Relaxed surfaces of TlBF6 (P21/c)

Miller indices refer to the conventional cell with roughly a = 5.1 Å, b = 5.9 Å, c = 13.1 Å, beta = 93.4°. A slab's termination, or an adsorbate's site, needn't be the most stable one. Unless it was free, the lattice is the bulk crystal's, which may come from another functional.

A (001) slab (4 B, 24 F and 4 Tl atoms), relaxed in r2SCAN+rVV10:
32
Lattice="5.1372 0 0 0 5.8444 0 0 0 28.935" pbc="T T F"
F 0.628 1.596 7.232
B 0.584 1.342 8.536
F 1.68 0.495 8.934
F 4.498 0.635 8.868
F 0.617 2.511 9.326
F 2.362 4.078 10.643
Tl 3.179 0.184 10.662
F 4.986 4.892 10.991
F 3.966 2.014 11.409
F 1.456 1.127 11.552
Tl 0.693 3.076 11.67
F 3.035 5.507 13.041
F 2.317 3.34 13.3
F 4.57 3.864 13.487
F 0.263 1.327 13.838
B 3.25 4.326 13.756
F 3.091 4.517 15.097
B 0.104 1.518 15.179
F 3.921 1.981 15.448
F 1.037 2.505 15.635
F 0.319 0.337 15.894
Tl 2.66 2.769 17.265
F 1.898 4.717 17.383
F 4.525 3.831 17.526
F 3.505 0.953 17.944
F 0.992 1.766 18.292
Tl 0.175 5.66 18.273
F 2.737 3.333 19.609
F 1.674 5.349 20.001
F 3.993 5.21 20.067
B 2.77 4.502 20.399
F 2.726 4.248 21.703

A (001) slab (8 B, 48 F and 8 Tl atoms), relaxed in r2SCAN+rVV10 with the first 38 atoms held:
64
Lattice="5.1372 0 0 0 5.8444 0 0 0 42.0859" pbc="T T F"
F 4.57 3.885 13.532
F 0.27 1.355 13.775
B 3.227 4.311 13.8
B 0.127 1.534 15.135
F 3.084 4.489 15.159
F 3.921 1.959 15.403
F 1.017 2.557 15.564
F 0.365 0.364 15.835
Tl 2.712 2.847 17.162
F 1.859 4.766 17.438
F 4.5 3.939 17.557
F 3.546 1.017 17.953
F 1.049 1.844 18.072
Tl 0.196 5.769 18.349
F 2.543 3.286 19.676
F 1.891 5.479 19.946
F 4.124 4.882 20.108
F 4.961 1.567 20.351
B 2.781 4.456 20.376
B 4.819 1.389 21.71
F 2.638 4.278 21.735
F 3.476 0.963 21.978
F 0.571 0.365 22.14
F 5.056 2.558 22.41
Tl 2.266 0.075 23.737
F 1.413 4 24.014
F 4.054 4.828 24.133
F 3.1 1.906 24.528
F 0.604 1.078 24.648
Tl 4.888 2.997 24.924
F 2.097 5.48 26.251
F 1.445 3.287 26.522
F 3.678 3.885 26.683
F 4.515 1.355 26.926
B 2.335 4.311 26.951
B 4.373 1.534 28.285
F 2.192 4.489 28.31
F 3.03 1.959 28.554
F 0.606 1.576 7.262
B 0.575 1.313 8.565
F 1.681 0.465 8.943
F 4.497 0.591 8.9
F 0.607 2.473 9.363
Tl 3.164 0.143 10.68
F 2.32 4.044 10.709
F 4.946 4.833 11.025
F 3.938 1.98 11.435
F 1.435 1.077 11.543
Tl 0.667 3.023 11.73
F 2.988 5.492 13.106
F 2.328 3.308 13.345
F 0.134 2.536 28.741
F 4.612 0.353 28.98
Tl 1.795 2.821 30.356
F 1.027 4.767 30.543
F 3.662 3.865 30.651
F 2.654 1.011 31.061
F 0.142 1.8 31.377
Tl 4.435 5.701 31.406
F 1.855 3.371 32.723
F 0.782 5.38 33.143
F 3.102 5.254 33.186
B 1.887 4.531 33.521
F 1.856 4.268 34.824
